Relaxed structures from a DFT study of the reaction O-H* + SnMe4 → O-SnMe3* + CH4 (first ligand exchange) on hydroxylated β-Ga2O3(010), with 5.8 terminal OH and 5.8 bridging OH per nm²

They can include metastable forms and reference structures, such as a clean host or a free molecule. Learned potentials proposed many of the starting structures, and made any amorphous part.

A slab (C3Ga48H40O88Sn), relaxed in r2SCAN+rVV10 with the first 64 atoms held:
180
Lattice="11.595 0 0 -2.9132 11.8541 0 0 0 30" pbc="T T F"
H 0.086 2.013 6
H 5.876 2.017 6.003
H 3.481 5.823 6.08
H 9.279 5.826 6.08
H 0.776 6.104 6.14
H 6.575 6.106 6.142
H 3.143 9.469 6.338
H 8.938 9.467 6.337
O 2.661 6.245 6.365
O 8.458 6.245 6.366
O -0.102 5.953 6.536
O 5.697 5.956 6.537
O 2.764 10.25 6.752
O 8.56 10.249 6.75
O -0.211 1.915 6.909
O 5.583 1.913 6.912
H -0.789 7.461 7.335
H 5.008 7.463 7.335
H 4.661 0.448 7.402
H 10.461 0.448 7.402
H -1.98 11.414 7.382
H 3.818 11.414 7.382
H 4.384 3.201 7.571
H 10.173 3.206 7.567
Ga 0.117 4.928 8.009
Ga 5.914 4.929 8.009
Ga 2.827 6.977 7.999
Ga 8.624 6.977 8
O 1.466 0.061 8.066
O 7.263 0.061 8.067
O -1.32 7.886 8.054
O 4.477 7.888 8.054
O 1.3 11.826 8.139
O 7.098 11.827 8.137
O 1.547 3.789 8.156
O 7.344 3.789 8.156
O 4.306 3.982 8.152
O 10.102 3.982 8.155
O 1.374 8.075 8.207
O 7.172 8.075 8.207
Ga 1.709 9.922 8.244
Ga 7.506 9.922 8.243
Ga 1.116 1.959 8.26
Ga 6.912 1.959 8.261
Ga 2.921 4.041 9.534
Ga 8.717 4.042 9.535
Ga 4.236 1.048 9.645
Ga 10.034 1.049 9.644
O 2.686 2.036 9.598
O 8.483 2.036 9.598
O 0.06 5.902 9.586
O 5.857 5.903 9.587
O 2.857 5.961 9.554
O 8.654 5.961 9.555
Ga -0.029 7.827 9.558
Ga 5.768 7.827 9.558
O 0.17 9.835 9.603
O 5.967 9.835 9.604
Ga -1.381 10.825 9.586
Ga 4.416 10.825 9.586
O 2.834 9.941 9.747
O 8.632 9.941 9.747
O 0.026 1.931 9.768
O 5.823 1.93 9.769
O 4.15 3.979 11.048
O 9.946 3.978 11.045
O -1.294 7.883 11.038
O 4.503 7.879 11.04
O 1.541 3.847 11.134
O 7.337 3.847 11.132
Ga -0.037 4.837 11.068
Ga 5.761 4.839 11.069
Ga 2.896 7.001 11.074
Ga 8.694 7.004 11.072
O 1.33 8.016 11.14
O 7.126 8.014 11.14
O 4.275 0.048 11.19
O 10.074 0.046 11.186
Ga 1.331 1.869 11.221
Ga 7.127 1.868 11.22
Ga 1.55 9.993 11.212
Ga 7.347 9.991 11.212
O -1.402 11.814 11.158
O 4.396 11.812 11.158
Ga 2.985 4.041 12.563
Ga 8.779 4.043 12.561
O 0.053 5.906 12.565
O 5.846 5.901 12.572
O 2.815 5.959 12.594
O 8.61 5.962 12.59
Ga -0.129 7.82 12.563
Ga 5.669 7.816 12.565
O 5.888 9.797 12.649
Ga 4.353 1.065 12.734
Ga 10.152 1.066 12.726
O 0.174 1.921 12.744
O 5.971 1.922 12.744
O 2.776 2.06 12.662
O 8.574 2.057 12.653
O 0.089 9.801 12.651
O 2.706 9.941 12.747
O 8.506 9.937 12.747
Ga -1.48 10.816 12.716
Ga 4.32 10.812 12.714
O 4.293 4.008 14.004
O 10.096 4.006 13.981
O -1.416 7.844 14.018
O 4.383 7.844 14.022
Ga 0.083 4.899 14.086
Ga 5.885 4.887 14.089
Ga 2.799 6.956 14.139
Ga 8.597 6.952 14.137
O 10.065 0.024 14.241
O 1.638 3.911 14.173
O 7.442 3.91 14.167
O 1.243 7.941 14.164
O 7.043 7.943 14.167
Ga 1.439 9.957 14.23
Ga 7.24 9.953 14.23
O 4.264 0.033 14.256
Ga 1.403 1.901 14.267
Ga 7.215 1.9 14.255
O -1.441 11.831 14.27
O 4.362 11.827 14.264
Ga 3.21 3.994 15.517
Ga 9.045 3.991 15.522
Ga -0.298 7.842 15.527
Ga 5.502 7.846 15.53
O 5.825 1.971 15.641
O 2.782 2.164 15.64
O 8.59 2.16 15.619
O 0.098 5.945 15.616
O 5.904 5.947 15.612
O 0.04 9.691 15.585
O 5.837 9.695 15.585
O 0.02 1.976 15.662
O 2.856 5.889 15.681
O 8.654 5.886 15.676
O 2.736 9.882 15.738
O 8.534 9.897 15.749
Ga 4.216 1.028 15.82
Ga 10.014 1.015 15.801
Ga -1.404 10.798 15.809
Ga 4.386 10.795 15.804
H 5.782 2.739 16.239
H -0.138 2.813 16.157
H -0.379 5.421 16.317
H 5.447 5.463 16.34
H 3.391 6.393 16.361
H 9.187 6.391 16.356
H 2.203 10.299 16.456
H 7.997 10.311 16.466
O 4.526 4.044 16.879
O 10.345 4.049 16.861
O -1.358 7.537 17.022
O 4.455 7.521 17.03
O 4.446 0 17.288
O 7.271 11.848 17.282
H -1.77 8.325 17.389
H 4.067 8.305 17.428
O -1.222 11.529 17.443
O 4.515 11.527 17.444
H 6.384 11.682 17.649
H 6.576 0.027 17.731
H 0.904 0.162 17.715
H 0.656 11.692 17.68
H 4.22 4.009 17.789
H 7.877 2.118 18.221
H 7.315 3.8 18.4
H 0.737 2.419 18.63
C 7.958 3.023 18.823
Sn 9.984 3.73 18.82
H -0.776 6.28 19.131
H 11.124 1.313 19.309
C -0.078 2.328 19.351
H 7.624 2.817 19.84
C -1.372 5.634 19.774
H 9.251 6.102 19.923
H 0.309 2.536 20.348
H -0.881 5.512 20.739

A slab (C3Ga48H40O88Sn), relaxed in r2SCAN+rVV10 with the first 64 atoms held:
180
Lattice="11.595 0 0 -2.9132 11.8541 0 0 0 30" pbc="T T F"
H 0.086 2.013 6
H 5.876 2.017 6.003
H 3.481 5.823 6.08
H 9.279 5.826 6.08
H 0.776 6.104 6.14
H 6.575 6.106 6.142
H 3.143 9.469 6.338
H 8.938 9.467 6.337
O 2.661 6.245 6.365
O 8.458 6.245 6.366
O -0.102 5.953 6.536
O 5.697 5.956 6.537
O 2.764 10.25 6.752
O 8.56 10.249 6.75
O -0.211 1.915 6.909
O 5.583 1.913 6.912
H -0.789 7.461 7.335
H 5.008 7.463 7.335
H 4.661 0.448 7.402
H 10.461 0.448 7.402
H -1.98 11.414 7.382
H 3.818 11.414 7.382
H 4.384 3.201 7.571
H 10.173 3.206 7.567
Ga 0.117 4.928 8.009
Ga 5.914 4.929 8.009
Ga 2.827 6.977 7.999
Ga 8.624 6.977 8
O 1.466 0.061 8.066
O 7.263 0.061 8.067
O -1.32 7.886 8.054
O 4.477 7.888 8.054
O 1.3 11.826 8.139
O 7.098 11.827 8.137
O 1.547 3.789 8.156
O 7.344 3.789 8.156
O 4.306 3.982 8.152
O 10.102 3.982 8.155
O 1.374 8.075 8.207
O 7.172 8.075 8.207
Ga 1.709 9.922 8.244
Ga 7.506 9.922 8.243
Ga 1.116 1.959 8.26
Ga 6.912 1.959 8.261
Ga 2.921 4.041 9.534
Ga 8.717 4.042 9.535
Ga 4.236 1.048 9.645
Ga 10.034 1.049 9.644
O 2.686 2.036 9.598
O 8.483 2.036 9.598
O 0.06 5.902 9.586
O 5.857 5.903 9.587
O 2.857 5.961 9.554
O 8.654 5.961 9.555
Ga -0.029 7.827 9.558
Ga 5.768 7.827 9.558
O 0.17 9.835 9.603
O 5.967 9.835 9.604
Ga -1.381 10.825 9.586
Ga 4.416 10.825 9.586
O 2.834 9.941 9.747
O 8.632 9.941 9.747
O 0.026 1.931 9.768
O 5.823 1.93 9.769
O 4.15 3.979 11.048
O 9.946 3.979 11.045
O -1.294 7.882 11.039
O 4.503 7.879 11.04
O 1.542 3.847 11.134
O 7.338 3.847 11.132
Ga -0.036 4.836 11.068
Ga 5.762 4.839 11.069
Ga 2.896 7.001 11.074
Ga 8.695 7.004 11.073
O 1.33 8.016 11.14
O 7.127 8.014 11.14
O 4.275 0.048 11.19
O 10.074 0.046 11.186
Ga 1.331 1.868 11.221
Ga 7.127 1.868 11.22
Ga 1.55 9.993 11.213
Ga 7.348 9.991 11.213
O -1.401 11.813 11.158
O 4.396 11.812 11.158
Ga 2.986 4.041 12.563
Ga 8.78 4.043 12.56
O 0.053 5.906 12.564
O 5.846 5.902 12.571
O 2.816 5.959 12.594
O 8.611 5.962 12.591
Ga -0.129 7.82 12.564
Ga 5.669 7.817 12.565
O 5.888 9.797 12.649
Ga 4.354 1.064 12.734
Ga 10.152 1.066 12.727
O 0.175 1.92 12.744
O 5.971 1.922 12.744
O 2.777 2.06 12.662
O 8.574 2.057 12.652
O 0.089 9.801 12.651
O 2.706 9.941 12.748
O 8.507 9.937 12.747
Ga -1.479 10.817 12.717
Ga 4.32 10.813 12.714
O 4.294 4.009 14.003
O 10.096 4.006 13.98
O -1.415 7.843 14.02
O 4.384 7.843 14.023
Ga 0.084 4.898 14.085
Ga 5.887 4.888 14.088
Ga 2.8 6.956 14.139
Ga 8.598 6.952 14.139
O 10.065 0.024 14.242
O 1.639 3.911 14.172
O 7.443 3.91 14.166
O 1.244 7.941 14.164
O 7.044 7.943 14.167
Ga 1.439 9.957 14.231
Ga 7.241 9.953 14.231
O 4.264 0.032 14.257
Ga 1.404 1.901 14.267
Ga 7.214 1.9 14.255
O -1.44 11.83 14.271
O 4.362 11.827 14.265
Ga 3.212 3.995 15.516
Ga 9.046 3.99 15.521
Ga -0.297 7.841 15.529
Ga 5.503 7.846 15.531
O 5.826 1.97 15.643
O 2.784 2.166 15.64
O 8.592 2.16 15.618
O 0.101 5.944 15.614
O 5.908 5.947 15.612
O 0.04 9.691 15.586
O 5.837 9.695 15.586
O 0.021 1.976 15.661
O 2.858 5.89 15.681
O 8.657 5.884 15.677
O 2.737 9.882 15.738
O 8.534 9.897 15.749
Ga 4.216 1.029 15.82
Ga 10.016 1.016 15.802
Ga -1.404 10.798 15.812
Ga 4.386 10.796 15.805
H 5.773 2.746 16.231
H -0.137 2.814 16.157
H -0.374 5.423 16.316
H 5.451 5.46 16.339
H 3.394 6.394 16.362
H 9.19 6.39 16.357
H 2.203 10.295 16.457
H 7.996 10.308 16.467
O 4.534 4.046 16.872
O 10.349 4.045 16.858
O -1.354 7.529 17.024
O 4.456 7.518 17.03
O 4.441 0.002 17.29
O 10.184 0.001 17.286
H -1.749 8.316 17.41
H 4.072 8.302 17.433
O -1.23 11.528 17.447
O 4.515 11.53 17.444
H 6.576 0.032 17.73
H 0.887 0.144 17.722
H 0.65 11.7 17.684
H 6.383 11.693 17.653
H 4.239 4.001 17.785
H 7.836 2.197 18.167
H 7.3 3.879 18.436
H 0.694 2.368 18.639
C 7.934 3.071 18.811
Sn 9.974 3.741 18.816
H -0.488 6.144 19.338
H 11.068 1.316 19.375
C -0.113 2.322 19.374
H 9.365 6.272 19.591
H 7.61 2.818 19.821
C -1.357 5.644 19.763
H 0.292 2.559 20.358
H -1.214 5.51 20.835

A slab (C3Ga48H40O88Sn), relaxed in r2SCAN+rVV10 with the first 64 atoms held:
180
Lattice="11.595 0 0 -2.9132 11.8541 0 0 0 30" pbc="T T F"
H 0.086 2.013 6
H 5.876 2.017 6.003
H 3.481 5.823 6.08
H 9.279 5.826 6.08
H 0.776 6.104 6.14
H 6.575 6.106 6.142
H 3.143 9.469 6.338
H 8.938 9.467 6.337
O 2.661 6.245 6.365
O 8.458 6.245 6.366
O -0.102 5.953 6.536
O 5.697 5.956 6.537
O 2.764 10.25 6.752
O 8.56 10.249 6.75
O -0.211 1.915 6.909
O 5.583 1.913 6.912
H -0.789 7.461 7.335
H 5.008 7.463 7.335
H 4.661 0.448 7.402
H 10.461 0.448 7.402
H -1.98 11.414 7.382
H 3.818 11.414 7.382
H 4.384 3.201 7.571
H 10.173 3.206 7.567
Ga 0.117 4.928 8.009
Ga 5.914 4.929 8.009
Ga 2.827 6.977 7.999
Ga 8.624 6.977 8
O 1.466 0.061 8.066
O 7.263 0.061 8.067
O -1.32 7.886 8.054
O 4.477 7.888 8.054
O 1.3 11.826 8.139
O 7.098 11.827 8.137
O 1.547 3.789 8.156
O 7.344 3.789 8.156
O 4.306 3.982 8.152
O 10.102 3.982 8.155
O 1.374 8.075 8.207
O 7.172 8.075 8.207
Ga 1.709 9.922 8.244
Ga 7.506 9.922 8.243
Ga 1.116 1.959 8.26
Ga 6.912 1.959 8.261
Ga 2.921 4.041 9.534
Ga 8.717 4.042 9.535
Ga 4.236 1.048 9.645
Ga 10.034 1.049 9.644
O 2.686 2.036 9.598
O 8.483 2.036 9.598
O 0.06 5.902 9.586
O 5.857 5.903 9.587
O 2.857 5.961 9.554
O 8.654 5.961 9.555
Ga -0.029 7.827 9.558
Ga 5.768 7.827 9.558
O 0.17 9.835 9.603
O 5.967 9.835 9.604
Ga -1.381 10.825 9.586
Ga 4.416 10.825 9.586
O 2.834 9.941 9.747
O 8.632 9.941 9.747
O 0.026 1.931 9.768
O 5.823 1.93 9.769
O 4.15 3.979 11.049
O 9.946 3.978 11.046
O -1.294 7.883 11.037
O 4.504 7.877 11.041
O 1.542 3.847 11.133
O 7.338 3.847 11.134
Ga -0.037 4.835 11.066
Ga 5.762 4.838 11.07
Ga 2.896 7 11.074
Ga 8.695 7.003 11.073
O 1.331 8.016 11.139
O 7.126 8.013 11.139
O 4.276 0.049 11.19
O 10.072 0.046 11.186
Ga 1.331 1.869 11.219
Ga 7.126 1.869 11.222
Ga 1.551 9.994 11.214
Ga 7.347 9.991 11.211
O -1.401 11.814 11.157
O 4.396 11.814 11.158
Ga 2.985 4.04 12.564
Ga 8.78 4.042 12.564
O 0.049 5.906 12.561
O 5.845 5.899 12.573
O 2.815 5.958 12.594
O 8.61 5.96 12.591
Ga -0.127 7.821 12.561
Ga 5.669 7.815 12.565
O 0.091 9.802 12.649
O 5.888 9.797 12.649
Ga 4.354 1.066 12.734
Ga 10.152 1.064 12.728
O 0.173 1.922 12.74
O 5.971 1.923 12.747
O 2.776 2.06 12.66
O 8.574 2.058 12.66
O 2.71 9.943 12.748
O 8.507 9.937 12.743
Ga -1.478 10.815 12.714
Ga 4.323 10.816 12.716
O 4.289 4.008 14.008
O 10.09 4.01 13.989
O -1.416 7.847 14.015
O 4.383 7.842 14.022
Ga 0.081 4.899 14.08
Ga 5.881 4.886 14.092
Ga 2.799 6.953 14.14
Ga 8.598 6.952 14.138
O 10.063 0.023 14.243
O 1.635 3.911 14.172
O 7.439 3.908 14.177
O 1.248 7.946 14.161
O 7.042 7.939 14.164
Ga 1.446 9.958 14.232
Ga 7.244 9.95 14.228
O 4.265 0.032 14.254
Ga 1.402 1.899 14.262
Ga 7.213 1.902 14.264
O -1.441 11.829 14.266
O 4.365 11.831 14.267
Ga 3.202 3.992 15.522
Ga 9.038 3.994 15.534
Ga -0.295 7.846 15.522
Ga 5.501 7.845 15.529
O 0.015 1.986 15.648
O 2.779 2.16 15.633
O 8.591 2.163 15.643
O 5.902 5.946 15.616
O 0.106 5.954 15.604
O 0.046 9.695 15.584
O 5.841 9.692 15.584
O 5.823 1.967 15.651
O 2.854 5.889 15.683
O 8.656 5.887 15.68
O 2.742 9.894 15.746
O 8.543 9.878 15.737
Ga 4.211 1.026 15.817
Ga 10.017 1.016 15.804
Ga -1.403 10.795 15.805
Ga 4.396 10.799 15.808
H -0.157 2.842 16.107
H 5.754 2.751 16.227
H -0.389 5.422 16.287
H 5.445 5.464 16.345
H 3.394 6.394 16.361
H 9.19 6.393 16.359
H 8.006 10.307 16.448
H 2.207 10.313 16.462
O 10.37 4.067 16.837
O 4.519 4.038 16.88
O -1.354 7.54 17.018
O 4.445 7.523 17.025
O 7.334 11.817 17.258
O 1.516 11.852 17.287
H -1.785 8.326 17.366
H 4.043 8.309 17.406
O -1.262 11.54 17.438
O 4.567 11.536 17.441
H 0.805 0.062 17.712
H 6.655 0.092 17.729
H 0.641 11.695 17.684
H 6.46 11.658 17.657
H 4.194 3.979 17.782
H 1.451 2.754 18.109
H 1.594 4.533 18.224
C 1.205 3.633 18.71
H 8.695 2.013 18.773
Sn -0.931 3.867 18.815
H -0.982 6.527 19.329
C 9.498 2.199 19.487
H 8.98 5.868 19.495
H 10.108 1.302 19.56
H 1.663 3.537 19.694
C 10.031 5.697 19.724
H 9.067 2.435 20.46
H 10.151 5.634 20.805

A slab (C3Ga48H40O88Sn), relaxed in r2SCAN+rVV10 with the first 64 atoms held:
180
Lattice="11.595 0 0 -2.9132 11.8541 0 0 0 30" pbc="T T F"
H 0.086 2.013 6
H 5.876 2.017 6.003
H 3.481 5.823 6.08
H 9.279 5.826 6.08
H 0.776 6.104 6.14
H 6.575 6.106 6.142
H 3.143 9.469 6.338
H 8.938 9.467 6.337
O 2.661 6.245 6.366
O 8.458 6.245 6.366
O -0.102 5.953 6.536
O 5.697 5.956 6.538
O 8.56 10.249 6.75
O 2.764 10.25 6.752
O -0.211 1.915 6.909
O 5.583 1.913 6.912
H -0.789 7.461 7.334
H 5.008 7.463 7.335
H 4.661 0.448 7.402
H 10.461 0.448 7.402
H -1.98 11.414 7.382
H 3.818 11.414 7.382
H 4.384 3.201 7.571
H 10.173 3.206 7.567
Ga 0.117 4.928 8.009
Ga 5.914 4.929 8.009
Ga 2.827 6.977 7.999
Ga 8.624 6.977 8
O 1.466 0.061 8.066
O 7.262 0.062 8.067
O -1.32 7.886 8.054
O 4.476 7.888 8.054
O 1.3 11.826 8.138
O 7.098 11.827 8.137
O 1.547 3.789 8.156
O 7.344 3.789 8.156
O 4.306 3.982 8.152
O 10.102 3.982 8.155
O 1.374 8.075 8.206
O 7.172 8.075 8.206
Ga 1.709 9.922 8.244
Ga 7.506 9.922 8.244
Ga 1.116 1.959 8.26
Ga 6.912 1.959 8.261
Ga 2.921 4.041 9.534
Ga 8.717 4.042 9.535
Ga 4.236 1.048 9.644
Ga 10.034 1.049 9.644
O 2.686 2.036 9.598
O 8.483 2.036 9.598
O 0.06 5.902 9.586
O 5.857 5.903 9.587
O 2.857 5.961 9.554
O 8.654 5.961 9.554
Ga -0.03 7.827 9.558
Ga 5.768 7.827 9.558
O 0.17 9.834 9.603
O 5.967 9.835 9.604
Ga -1.381 10.825 9.586
Ga 4.416 10.825 9.586
O 2.834 9.941 9.747
O 8.632 9.941 9.747
O 0.026 1.931 9.768
O 5.823 1.93 9.769
O 4.151 3.979 11.047
O 9.946 3.979 11.045
O -1.294 7.882 11.038
O 4.503 7.879 11.04
O 1.542 3.847 11.134
O 7.338 3.848 11.132
Ga -0.036 4.837 11.068
Ga 5.762 4.839 11.07
Ga 2.896 7.002 11.073
Ga 8.695 7.004 11.072
O 1.331 8.016 11.14
O 7.127 8.014 11.14
O 4.275 0.048 11.189
O 10.074 0.046 11.186
Ga 1.331 1.869 11.221
Ga 7.127 1.868 11.22
Ga 1.551 9.993 11.213
Ga 7.348 9.991 11.213
O -1.401 11.813 11.158
O 4.396 11.812 11.157
Ga 2.986 4.04 12.562
Ga 8.779 4.044 12.561
O 0.053 5.906 12.564
O 5.847 5.902 12.572
O 2.816 5.958 12.592
O 8.611 5.962 12.59
Ga -0.128 7.821 12.563
Ga 5.669 7.817 12.564
O 5.888 9.797 12.649
Ga 4.354 1.064 12.734
Ga 10.152 1.065 12.727
O 0.175 1.92 12.744
O 5.971 1.921 12.744
O 2.777 2.06 12.662
O 8.574 2.057 12.653
O 0.09 9.802 12.651
O 2.707 9.942 12.748
O 8.506 9.938 12.748
Ga -1.479 10.816 12.716
Ga 4.321 10.813 12.714
O 4.295 4.009 14.004
O 10.097 4.007 13.98
O -1.416 7.845 14.018
O 4.382 7.844 14.019
Ga 0.085 4.899 14.085
Ga 5.887 4.889 14.09
Ga 2.798 6.955 14.137
Ga 8.597 6.953 14.137
O 10.065 0.025 14.243
O 1.639 3.91 14.171
O 7.443 3.911 14.166
O 1.244 7.942 14.163
O 7.043 7.943 14.168
Ga 1.441 9.957 14.232
Ga 7.241 9.953 14.233
O 4.266 0.032 14.257
Ga 1.404 1.901 14.267
Ga 7.216 1.901 14.255
O -1.439 11.831 14.269
O 4.363 11.828 14.264
Ga 3.212 3.995 15.516
Ga 9.048 3.993 15.521
Ga -0.3 7.842 15.528
Ga 5.498 7.846 15.529
O 5.827 1.972 15.642
O 2.784 2.165 15.639
O 8.592 2.163 15.619
O 0.101 5.946 15.614
O 5.904 5.948 15.616
O 0.041 9.691 15.586
O 5.837 9.694 15.587
O 0.022 1.976 15.661
O 2.855 5.888 15.677
O 8.656 5.885 15.676
O 2.739 9.884 15.741
O 8.536 9.899 15.75
Ga 4.217 1.03 15.82
Ga 10.016 1.018 15.802
Ga -1.402 10.799 15.81
Ga 4.389 10.799 15.805
H 5.784 2.74 16.239
H -0.135 2.814 16.157
H -0.374 5.422 16.315
H 5.443 5.462 16.341
H 3.393 6.396 16.356
H 9.189 6.394 16.355
H 2.205 10.303 16.458
H 8 10.316 16.466
O 4.526 4.046 16.879
O 10.354 4.048 16.855
O -1.361 7.534 17.02
O 4.435 7.52 17.019
O 4.448 0.001 17.288
O 7.275 11.852 17.284
H -1.77 8.322 17.389
H 4.014 8.303 17.387
O -1.223 11.532 17.443
O 4.519 11.538 17.441
H 6.58 0.037 17.728
H 0.898 0.157 17.716
H 0.659 11.694 17.683
H 6.388 11.687 17.652
H 4.218 4.004 17.788
H 7.864 2.144 18.239
H 7.323 3.839 18.342
H 0.729 2.42 18.667
C 7.946 3.07 18.808
Sn 9.982 3.749 18.815
H 11.097 1.325 19.326
H -0.492 6.161 19.315
C -0.099 2.337 19.373
H 9.365 6.277 19.59
H 7.588 2.909 19.825
C -1.351 5.656 19.753
H 0.27 2.544 20.377
H -1.193 5.526 20.825

A slab (C3Ga48H40O88Sn), relaxed in r2SCAN+rVV10 with the first 64 atoms held:
180
Lattice="11.595 0 0 -2.9132 11.8541 0 0 0 30" pbc="T T F"
H 0.086 2.013 6
H 5.876 2.017 6.003
H 3.481 5.823 6.08
H 9.279 5.826 6.08
H 0.776 6.104 6.14
H 6.575 6.106 6.142
H 3.143 9.469 6.338
H 8.938 9.467 6.337
O 2.661 6.245 6.366
O 8.458 6.245 6.366
O -0.102 5.953 6.536
O 5.697 5.956 6.538
O 8.56 10.249 6.75
O 2.764 10.25 6.752
O -0.211 1.915 6.909
O 5.583 1.913 6.912
H -0.789 7.461 7.334
H 5.008 7.463 7.335
H 4.661 0.448 7.402
H 10.461 0.448 7.402
H -1.98 11.414 7.382
H 3.818 11.414 7.382
H 4.384 3.201 7.571
H 10.173 3.206 7.567
Ga 0.117 4.928 8.009
Ga 5.914 4.929 8.009
Ga 2.827 6.977 7.999
Ga 8.624 6.977 8
O 1.466 0.061 8.066
O 7.262 0.062 8.067
O -1.32 7.886 8.054
O 4.476 7.888 8.054
O 1.3 11.826 8.138
O 7.098 11.827 8.137
O 1.547 3.789 8.156
O 7.344 3.789 8.156
O 4.306 3.982 8.152
O 10.102 3.982 8.155
O 1.374 8.075 8.206
O 7.172 8.075 8.206
Ga 1.709 9.922 8.244
Ga 7.506 9.922 8.244
Ga 1.116 1.959 8.26
Ga 6.912 1.959 8.261
Ga 2.921 4.041 9.534
Ga 8.717 4.042 9.535
Ga 4.236 1.048 9.644
Ga 10.034 1.049 9.644
O 2.686 2.036 9.598
O 8.483 2.036 9.598
O 0.06 5.902 9.586
O 5.857 5.903 9.587
O 2.857 5.961 9.554
O 8.654 5.961 9.554
Ga -0.03 7.827 9.558
Ga 5.768 7.827 9.558
O 0.17 9.834 9.603
O 5.967 9.835 9.604
Ga -1.381 10.825 9.586
Ga 4.416 10.825 9.586
O 2.834 9.941 9.747
O 8.632 9.941 9.747
O 0.026 1.931 9.768
O 5.823 1.93 9.769
O 4.151 3.981 11.049
O 9.948 3.978 11.047
O -1.293 7.88 11.04
O 4.506 7.876 11.043
O 1.543 3.849 11.136
O 7.339 3.848 11.133
Ga -0.034 4.837 11.069
Ga 5.762 4.844 11.076
Ga 2.897 7 11.075
Ga 8.695 7.002 11.073
O 1.328 8.012 11.137
O 7.128 8.012 11.14
O 4.275 0.047 11.186
O 10.075 0.047 11.187
Ga 1.329 1.872 11.222
Ga 7.129 1.871 11.216
Ga 1.545 9.989 11.206
Ga 7.348 9.99 11.214
O -1.403 11.816 11.157
O 4.395 11.816 11.152
Ga 2.992 4.046 12.571
Ga 8.783 4.045 12.561
O 0.047 5.898 12.571
O 5.846 5.897 12.583
O 2.817 5.962 12.597
O 8.613 5.962 12.594
Ga -0.13 7.815 12.566
Ga 5.672 7.812 12.573
O 0.084 9.804 12.644
O 5.891 9.797 12.645
Ga 4.35 1.066 12.725
Ga 10.158 1.064 12.73
O 5.967 1.926 12.748
O 2.776 2.061 12.656
O 8.577 2.056 12.652
O 2.702 9.937 12.735
O 8.503 9.941 12.749
Ga -1.484 10.819 12.715
Ga 4.318 10.802 12.697
O 0.179 1.923 12.751
O 4.299 3.987 14.005
O 10.093 3.999 14.002
O -1.422 7.848 14.02
O 4.38 7.863 14.019
Ga 0.086 4.887 14.09
Ga 5.88 4.883 14.109
Ga 2.795 6.975 14.136
Ga 8.588 6.962 14.138
O 1.23 7.947 14.148
O 4.269 0.037 14.245
Ga 7.218 1.888 14.232
O 1.643 3.907 14.187
O 7.442 3.903 14.158
O 7.033 7.947 14.171
Ga 1.425 9.96 14.211
Ga 7.232 9.955 14.232
O 4.38 11.813 14.242
O 10.076 0.032 14.251
Ga 1.435 1.901 14.265
O -1.43 11.831 14.269
Ga 3.224 4.02 15.543
Ga 8.996 3.993 15.507
Ga -0.303 7.85 15.528
Ga 5.468 7.84 15.549
O 2.835 2.167 15.624
O 8.583 2.156 15.621
O 5.899 5.935 15.631
O 0.101 5.953 15.607
O 0.038 9.696 15.585
O 5.843 9.702 15.603
O 0.05 1.952 15.667
O 2.854 5.92 15.667
O 8.651 5.888 15.675
O 2.721 9.882 15.699
O 8.538 9.891 15.736
Ga 4.248 1.02 15.815
Ga 10.022 1.029 15.807
O 5.903 1.946 15.754
Ga -1.406 10.802 15.811
Ga 4.37 10.766 15.779
H -0.024 2.74 16.238
H 5.371 5.446 16.323
H -0.349 5.466 16.337
H 6.471 1.536 16.445
H 3.373 6.434 16.361
H 9.192 6.393 16.353
H 2.181 10.233 16.44
H 7.999 10.265 16.467
O 10.317 4.031 16.863
O 4.37 4.248 16.99
O -1.357 7.518 17.023
O 4.358 7.635 16.993
H 4.912 3.465 17.133
O 10.166 0.014 17.297
O 1.509 11.849 17.298
O 4.369 11.819 17.267
H -1.756 8.293 17.431
O -1.243 11.515 17.454
H 0.878 0.138 17.728
H 0.621 11.715 17.68
H 3.531 11.704 17.741
H 6.368 11.766 17.681
H 10.017 4.032 17.775
H 7.438 7.768 17.897
H 7.151 9.424 18.484
C 7.015 8.366 18.709
Sn 4.917 7.911 18.888
H 2.818 9.611 19.005
H 4.455 5.269 19.145
H 7.553 8.124 19.626
C 3.708 9.524 19.629
H 4.257 10.464 19.602
C 4.499 6.063 19.889
H 3.541 6.13 20.404
H 5.278 5.841 20.619
H 3.397 9.317 20.653
